Relaxed structures: amorphous Si67La19Ti14 oxide

A learned potential made each cell by melting and quenching, and DFT then relaxed it at 0 K.

A cell of the glass, with its volume free (La6O65Si23Ti5), relaxed in r2SCAN+rVV10:
99
Lattice="11.1633 0 0 0 11.1633 0 0 0 11.1633" pbc="T T T"
O 3.921 7.25 0.06
La 7.655 1.434 0.194
O 10.168 3.931 0.209
O 7.383 3.992 0.249
O 0.141 7.151 0.186
O 1.446 2.441 0.748
O 2.643 5.005 0.665
Si 5.941 4.114 0.999
Si 4.177 8.508 1.077
O 5.328 2.649 1.243
O 5.764 8.537 1.554
O 6.289 0.049 1.703
Si 11.086 6.983 1.787
O 3.162 1.173 2.146
La 9.059 4.527 2.113
O 9.563 6.654 2.118
O 8.565 2.12 2.196
Si 1.9 2.177 2.29
Si 2.342 5.146 2.298
O 0.796 5.707 2.318
O 3.216 8.699 2.289
O 6.376 4.818 2.449
O 0.408 8.395 2.405
Si 6.349 9.769 2.481
O 2.271 3.62 2.909
O 7.86 9.369 2.968
O 3.412 5.967 3.102
O 0.868 1.442 3.333
La 5.122 1.216 3.557
Si 8.607 1.592 3.73
O 9.392 0.174 3.817
O 5.382 10.02 3.761
Si 0.457 8.74 3.968
Si 6.352 5.194 4.085
Si 8.802 9.871 4.18
O 1.34 10.085 4.189
La 4.082 7.919 4.311
O 7.156 1.533 4.388
O 6.063 6.695 4.421
O 9.53 2.719 4.476
O 10.101 8.962 4.477
Si 1.301 0.483 4.56
O 7.898 4.734 4.57
O 5.272 4.165 4.792
O 1.142 7.478 4.755
O 10.542 4.93 4.917
O 2.842 0.935 5.051
Si 9.214 4.062 5.319
O 7.957 9.921 5.573
Ti 0.424 6.125 5.845
O 0.408 0.673 5.919
O 3.356 3.197 6.268
Si 4.596 4.27 6.284
O 10.104 6.962 6.338
O 3.653 9.025 6.318
Si 3.274 1.616 6.49
O 3.811 5.67 6.647
O 4.786 1.181 6.847
O 9.062 3.745 6.906
O 9.012 0.777 6.974
Si 8.107 10.629 7.01
O 1.272 4.969 7.087
O 1.885 7.243 7.31
O 1.302 9.763 7.326
Si 0.949 0.157 7.374
O 5.687 4.011 7.404
Si 2.558 8.736 7.402
O 2.247 1.127 7.637
Si 2.543 5.792 7.697
O 6.723 10.984 7.749
Ti 9.304 7.543 7.802
Ti 9.677 2.247 7.952
O 8.584 9.349 8.002
Si 5.502 0.731 8.249
O 8.017 6.489 8.311
O 10.972 0.306 8.52
O 0.002 2.892 8.88
La 7.18 4.422 8.945
O 10.754 7.557 8.876
O 3.111 8.652 8.931
O 4.439 10.857 8.945
O 8.479 2.431 9.185
O 3.079 5.582 9.242
O 5.705 1.798 9.441
O 5.768 8.533 9.412
Si 4.392 9.355 9.567
Ti 7.536 9.01 9.677
Si 0.134 11.126 10.145
O 1.681 0.267 10.325
Si 10.449 8.089 10.374
O 7.57 10.506 10.431
O 8.818 7.996 10.517
O 10.85 9.643 10.521
Ti 0.017 2.734 10.705
Si 3.638 5.729 10.795
O 10.324 1.052 10.906
La 3.668 1.098 11.036
O 5.092 4.947 10.982
O 4.093 9.759 11.134

A cell of the glass, with its volume free (La6O65Si23Ti5), relaxed in r2SCAN+rVV10:
99
Lattice="11.3896 0 0 0 11.3896 0 0 0 11.3896" pbc="T T T"
Si 4.176 10.023 0.112
O 5.742 10.118 0.506
O 1.348 7.524 0.604
O 10.092 7.564 0.651
Si 7.213 9.648 1.013
Si 3.773 4.918 1.08
O 2.188 4.662 1.196
O 4.01 6.528 1.18
Ti 7.538 1.353 1.33
Si 1.256 3.315 1.349
O 6.811 4.563 1.313
La 9.304 4.845 1.5
O 3.439 9.551 1.508
Si 0.03 7.763 1.552
O 7.824 10.952 1.734
O 2.149 2.149 2.046
O 7.145 8.345 1.993
O 5.955 2.068 2.069
O 11.282 3.582 2.138
O 8.673 2.457 2.189
Si 5.932 3.664 2.342
Ti 3.455 7.848 2.257
O 0.153 9.165 2.286
O 4.405 4.212 2.4
O 11.311 6.479 2.596
O 4.897 7.983 3.286
O 10.67 0.225 3.514
O 2.159 7.38 3.463
Si 6.542 8.104 3.5
Si 2.395 1.613 3.567
Ti 0.498 10.43 3.602
O 2.126 11.382 3.579
O 6.443 4.011 3.876
Si 0.925 6.424 3.913
La 10.048 2.351 4.002
O 8.973 4.726 3.981
O 7.099 6.65 3.991
O 3.835 1.846 4.215
La 4.763 10.681 4.242
O 1.498 4.973 4.34
O 6.702 9.415 4.366
O 1.21 2.363 4.474
Si 7.507 5.159 4.479
O 0.07 7.021 5.154
O 0.377 9.646 5.239
Si 1.193 3.747 5.376
O 3.903 9.296 5.688
La 5.174 3.096 5.842
O 5.578 0.599 5.918
O 11.114 3.867 5.991
O 7.289 4.887 6.06
Si 0.415 8.297 6.109
O 8.917 2.072 6.161
O 2.44 3.56 6.4
O 1.855 8.014 6.761
Si 3.234 8.84 7.05
La 9.131 4.233 7.211
O 10.681 8.342 7.285
Si 6.152 0.592 7.426
O 7.703 0.031 7.539
Si 8.905 1.116 7.471
O 6.331 2.222 7.635
O 10.37 0.474 7.768
O 4.424 4.077 7.899
O 2.841 10.169 7.911
Si 2.956 3.48 7.966
O 4.121 7.853 8
O 3.159 1.94 8.47
O 5.141 0.143 8.601
O 8.718 2.275 8.677
O 1.888 4.218 8.892
Si 10.703 8.47 8.89
Ti 3.064 0.14 9.037
O 10.835 3.431 9.116
Si 11.035 0.089 9.228
O 1.225 0.285 9.31
O 0.699 7.869 9.45
O 9.459 7.595 9.462
O 10.581 9.951 9.493
Si 4.151 7.511 9.578
O 6.907 4.382 9.657
La 5.511 2.461 9.816
Si 9.697 2.507 9.988
Si 0.716 4.013 9.957
O 2.873 6.569 10.009
O 5.524 6.829 10.026
O 10.302 1.047 10.337
O 3.911 8.896 10.386
O 0.437 5.508 10.548
Si 1.374 6.856 10.49
O 3.635 0.019 10.839
Ti 6.369 5.437 10.877
O 7.279 1.558 11.009
Si 8.85 7.695 10.967
O 1.015 2.963 11.149
O 9.31 3.518 11.115
O 8.091 9.105 11.145
O 4.611 4.385 11.183
O 8.006 6.375 11.289

A cell of the glass, with its volume free (La8O66Si23Ti4), relaxed in r2SCAN+rVV10:
101
Lattice="11.2514 0 0 0 11.2514 0 0 0 11.2514" pbc="T T T"
O 10.769 0.287 0.024
Si 3.287 7.118 0.33
O 10.97 7.951 0.35
O 8.231 11.077 0.45
Si 2.589 2.053 0.621
Si 5.558 1.915 0.733
O 1.862 6.507 0.805
O 6.366 3.27 1.001
Si 9.64 0.12 1.163
O 4.047 2.295 1.211
O 8.605 4.343 1.382
O 6.55 5.963 1.418
Si 0.435 6.887 1.417
O 10.858 5.494 1.531
O 6.106 0.702 1.653
O 4.187 7.37 1.669
O 1.435 2.149 1.786
Si 7.029 4.451 1.848
O 9.651 1.625 1.868
O 4.096 10.345 1.961
O 1.484 9.996 2.072
Ti 5.884 7.417 2.267
O 6.537 9.238 2.275
O 9.898 10.357 2.415
Si 5.622 10.616 2.428
Si 9.622 4.988 2.478
O 0.506 7.627 2.828
Si 2.817 10.341 2.961
O 10.166 3.693 3.3
O 8.844 6.109 3.314
Ti 0.029 9.345 3.3
Si 1.693 1.891 3.378
Si 9.958 2.091 3.44
O 6.909 4.298 3.471
O 2.664 0.609 3.556
O 0.186 1.534 3.936
O 2.434 3.144 4.018
O 5.965 6.911 3.982
O 5.86 10.932 4.017
O 3.182 9.422 4.216
O 8.836 1.419 4.374
O 9.827 8.627 4.375
La 8.082 10.294 4.374
Ti 7.48 5.764 4.68
O 0.703 10.098 4.733
O 4.844 2.428 5.123
O 10.69 6.107 5.268
Si 3.353 3.058 5.41
Si 9.828 7.457 5.509
O 8.702 4.459 5.551
O 8.233 7.172 5.662
O 1.86 7.549 5.727
La 4.024 6.669 5.849
La 7.118 2.714 5.931
O 11.155 3.469 5.925
Ti 2.105 9.21 5.864
O 3.398 4.549 5.97
La 4.588 0.234 6.069
Si 10.24 4.752 6.073
O 6.332 5.187 6.188
O 2.607 1.825 6.258
O 7.34 11.015 6.456
O 3.773 9.304 6.667
La 0.251 1.493 6.757
O 10.39 8.107 6.89
O 9.849 10.62 7.303
O 8.887 1.701 7.415
O 1.088 9.992 7.444
Si 8.41 0.185 7.633
O 10.166 5.197 7.629
O 6.02 7.348 7.634
O 5.864 1.884 7.717
Si 6.347 5.783 7.744
Si 10.863 9.397 7.691
O 3.358 6.988 8.171
O 5.091 5.02 8.479
O 7.687 5.346 8.509
O 4.44 11.203 8.531
O 2.415 4.663 8.834
O 0.859 2.404 8.87
Si 9.238 5.218 8.932
La 4.726 8.891 8.905
Si 4.942 1.435 8.961
Si 3.681 5.664 8.999
O 3.628 2.387 9.065
O 7.983 10.895 9.093
Si 2.242 3.132 9.281
O 10.827 8.981 9.287
O 9.474 3.926 9.837
O 9.705 6.534 9.775
Si 9.961 8 10.3
O 5.658 1.515 10.427
Si 7.665 10.11 10.498
O 3.965 6.04 10.58
O 8.619 8.776 10.629
O 6.168 9.629 10.576
O 3.08 8.505 10.774
La 1.398 10.089 10.842
O 2.016 3.278 10.938
O 2.487 0.699 11.055
La 10.771 2.818 11.08

A cell of the glass, with its volume free (La6O65Si23Ti5), relaxed in r2SCAN+rVV10:
99
Lattice="11.2543 0 0 0 11.2543 0 0 0 11.2543" pbc="T T T"
O 6.814 10.126 0.108
Ti 3.039 2.129 0.545
Si 10.377 3.571 0.548
O 10.226 8.209 0.457
O 10.524 1.989 0.796
O 8.786 3.882 0.808
Si 6.266 8.735 0.764
Si 7.467 2.992 1.04
O 1.697 8.668 1.052
O 3.974 5.852 1.377
O 4.789 8.808 1.383
O 7.733 1.459 1.492
O 4.047 3.204 1.63
O 7.484 8.087 1.644
La 0.178 0.296 1.695
O 0.061 4.339 1.657
Ti 9.23 8.497 1.929
O 9.12 10.337 1.892
O 1.672 2.207 2.048
O 6.621 3.736 2.186
Si 3.805 4.618 2.369
Si 8.149 0.3 2.488
Si 1.084 3.608 2.669
O 10.765 7.951 2.939
O 2.316 4.585 3.027
La 3.113 8.993 3.034
O 6.886 10.967 3.269
O 9.317 0.94 3.486
Si 6.447 4.262 3.694
O 4.801 4.667 3.732
O 7.115 5.771 3.737
O 1.339 10.758 3.701
O 3.45 7.026 3.909
O 0.247 3.328 4.021
O 8.601 8.062 4.209
Si 10.293 7.55 4.417
O 9.718 5.996 4.645
Si 8.147 6.511 4.677
O 7.039 3.321 4.813
O 4.63 9.769 4.805
Ti 6.233 10.961 5.032
Si 9.392 0.799 5.103
Ti 4.006 6.001 5.238
Si 0.934 11.145 5.209
Si 0.134 2.746 5.499
O 10.546 10.937 5.455
O 1.137 1.469 5.594
O 8.004 0.319 5.718
O 5.454 1.048 5.719
O 9.858 2.22 5.724
O 10.89 8.235 5.681
O 2.426 5.462 5.961
O 7.612 6.683 6.198
O 4.679 7.45 6.161
Si 4.962 9.008 6.235
O 1.796 10.265 6.23
O 5.374 5.069 6.313
O 6.507 9.514 6.378
O 0.383 3.86 6.636
La 6.923 2.445 6.95
La 9 9.088 6.955
Si 1.669 4.726 7.157
Si 6.547 5.782 7.15
O 4.054 9.613 7.449
Si 2.457 9.732 7.588
O 7.47 4.579 7.706
O 2.646 3.703 7.914
O 1.839 8.267 7.883
O 0.942 5.792 8.152
O 8.973 11.031 8.203
O 6.192 6.857 8.315
O 10.384 7.669 8.299
O 9.048 2.431 8.492
Si 0.664 7.357 8.523
La 9.609 4.892 8.722
O 2.179 10.724 8.827
O 4.894 2.884 8.991
O 11.248 0.939 9.117
Si 9.614 1.046 9.051
O 7.69 8.898 9.099
O 6.413 0.789 9.228
Si 3.587 3.886 9.224
O 3.912 5.417 9.492
Si 7.149 7.391 9.527
Ti 7.608 10.706 9.811
Si 1.094 0.025 9.875
O 8.291 6.365 9.872
Si 5.603 1.902 10.123
O 1.042 7.45 10.147
O 10.79 4.1 10.362
O 8.929 0.505 10.472
O 2.73 3.274 10.484
O 0.267 10.019 10.543
O 6.049 7.688 10.738
O 6.621 2.876 10.918
La 3.614 7.104 10.913
O 4.498 1.233 11.089
O 1.802 0.682 11.164
Si 0.497 8.545 11.242

A cell of the glass, with its volume free (La6O65Si23Ti5), relaxed in r2SCAN+rVV10:
99
Lattice="11.0638 0 0 0 11.0638 0 0 0 11.0638" pbc="T T T"
O 10.083 2.651 0.068
O 7.881 5.83 0.131
Si 7.986 7.49 0.124
Ti 0.675 1.484 0.225
O 9.542 7.8 0.322
La 10.453 5.481 0.44
O 1.229 7.088 0.433
O 4.978 0.365 0.499
O 2.216 0.545 0.716
O 3.407 8.571 0.666
O 1.287 3.277 1.005
O 5.062 5.948 0.994
O 7.065 8.045 1.342
La 0.135 9.249 1.291
O 7.937 1.917 1.428
Si 3.683 0.579 1.459
O 11.027 0.521 2.026
O 3.82 1.958 2.244
Ti 5.865 6.998 2.199
Si 3.337 8.862 2.275
O 9.187 4.027 2.423
O 3.702 10.4 2.519
Si 1.378 3.665 2.582
Si 8.273 2.692 2.809
O 0.424 5.058 2.814
O 1.912 8.401 2.841
O 4.45 7.866 2.983
O 2.792 4.15 3.116
O 9.446 6.538 3.092
O 10.039 9.144 3.241
O 6.531 5.845 3.36
O 0.582 2.607 3.514
Si 9.945 5.027 3.5
O 7.013 3.273 3.628
Ti 10.774 1.058 3.699
O 9.079 1.695 3.805
Ti 3.991 2.476 4.001
La 2.655 6.296 4.07
Si 9.695 7.839 4.081
Si 6.4 4.583 4.381
O 5.16 1.086 4.463
O 4.838 4.169 4.669
O 2.657 1.94 4.919
O 6.592 9.933 4.946
O 9.756 4.593 4.976
O 10.985 7.293 4.965
O 8.434 8.037 5.091
Si 5.33 10.865 5.402
O 0.13 0.343 5.453
O 4.096 9.788 5.454
O 6.964 5.012 5.809
O 4.361 7.028 5.818
O 2.24 5.041 5.883
O 2.095 8.154 5.888
Si 7.748 9.292 5.858
O 8.845 10.459 6.097
Si 3.693 8.429 6.252
Si 0.596 7.764 6.375
Si 10.38 10.574 6.591
O 5.626 0.356 6.918
La 8.792 3.835 6.892
O 10.853 9.048 6.924
La 4.772 4.855 7.016
La 1.835 1.778 7.058
O 0.235 3.741 7.193
Si 1.288 4.967 7.195
O 4.12 2.545 7.296
O 6.681 2.87 7.338
O 7.146 8.83 7.308
O 0.631 6.484 7.386
O 1.896 10.64 7.639
Si 5.528 1.813 7.667
O 3.789 8.71 7.837
O 10.306 0.506 7.917
O 2.492 4.496 8.266
Si 2.778 9.752 8.611
O 8.317 5.194 8.654
Si 7.359 9.17 8.876
O 8.866 9.752 9.077
O 5.537 1.515 9.268
Si 9.628 0.076 9.359
O 3.704 10.722 9.482
O 5.76 5.222 9.593
O 1.92 8.761 9.61
O 6.269 10.101 9.586
O 1.426 2.109 9.693
O 7.338 7.809 9.745
O 8.467 1.088 9.877
O 0.596 4.888 9.867
Si 7.371 4.923 9.89
Si 5.15 0.13 9.98
Ti 1.988 3.838 9.977
O 3.519 6.61 10.01
O 7.549 3.432 10.463
O 10.785 11.041 10.493
Si 4.49 5.456 10.635
Si 2.49 7.682 10.693
O 3.645 4.111 10.768
Si 8.521 2.265 11.001

A cell of the glass, with its volume free (La6O65Si23Ti5), relaxed in r2SCAN+rVV10:
99
Lattice="11.308 0 0 0 11.308 0 0 0 11.308" pbc="T T T"
Si 5.234 0.18 0.055
O 6.361 4.977 0.11
O 5.668 9.869 0.132
Si 4.592 8.582 0.179
O 0.147 4.276 0.389
O 8.611 0.863 0.654
O 2.172 2.544 0.711
O 10.044 9.017 0.71
O 0.946 10.404 0.761
O 8.792 4.323 0.868
O 0.97 7.806 1.191
Si 7.466 5.23 1.254
Si 10.276 4.125 1.495
O 7.994 6.745 1.516
Si 0.148 9.154 1.469
O 5.055 0.686 1.581
O 4.06 8.408 1.67
O 2.81 5.191 1.755
O 10.211 2.504 1.952
Si 8.827 1.598 2.071
Ti 3.114 3.559 2.066
La 0.806 0.799 2.2
O 4.795 3.349 2.629
O 7.506 2.22 2.653
O 6.919 4.827 2.73
O 10.581 5.041 2.758
O 6.908 10.649 2.908
O 9.402 0.362 2.989
O 0.035 9.671 3.032
Si 5.477 0.156 3.084
La 1.38 6.421 3.153
O 1.844 2.967 3.342
Si 4.015 8.78 3.258
O 4.333 10.376 3.469
Ti 6.294 3.288 3.684
Si 8.291 10.722 3.758
La 8.729 6.103 3.927
O 2.562 8.55 3.881
O 5.198 7.912 3.961
O 8.96 9.284 4.022
O 5.492 1.319 4.209
O 10.699 7.389 4.206
Si 10.566 8.984 4.345
O 1.297 0.754 4.487
Si 1.599 2.314 4.828
O 7.903 3.878 4.8
O 7.927 0.177 5.096
O 2.452 5.763 5.065
O 5.41 3.533 5.38
O 0.376 3.098 5.543
O 7.448 7.06 5.539
Ti 5.849 7.632 5.639
O 2.903 2.437 5.75
O 11.17 9.606 5.67
Ti 4.599 1.985 6.043
La 2.083 9.909 5.954
O 4.871 6.131 6.283
Si 3.184 6.342 6.349
O 4.091 0.045 6.373
Si 8.19 3.657 6.367
O 5.899 9.309 6.392
Si 7.935 0.56 6.632
O 9.642 4.345 6.596
O 2.944 7.892 6.695
O 8.367 2.091 6.766
Si 11.061 3.65 6.927
Si 5.304 10.592 7.133
O 6.418 0.485 7.213
O 7.107 4.364 7.331
Ti 5.312 4.496 7.428
O 8.866 10.78 7.358
O 3.051 5.28 7.641
O 4.754 2.779 7.677
O 0.565 4.792 7.674
O 10.917 2.37 7.917
O 4.837 10.145 8.611
O 2.121 10.254 8.639
Si 1.776 5.194 8.669
Si 9.449 10.302 8.778
O 5.293 5.348 9.048
O 10.688 0.001 9.123
O 9.863 8.81 9.097
Si 10.516 1.612 9.26
O 1.46 6.573 9.384
Si 3.471 10.316 9.475
O 8.917 1.868 9.608
O 1.966 3.973 9.745
O 7.576 6.679 9.773
O 8.224 10.67 9.862
La 0.807 8.561 9.989
Si 6.174 6.041 10.19
O 3.84 0.233 10.526
Si 7.989 0.862 10.488
O 0.199 2.038 10.458
O 3.376 8.988 10.481
O 6.389 1.04 10.6
Si 1.175 3.255 10.943
O 5.395 7.33 10.92
La 8.1 8.393 11.099
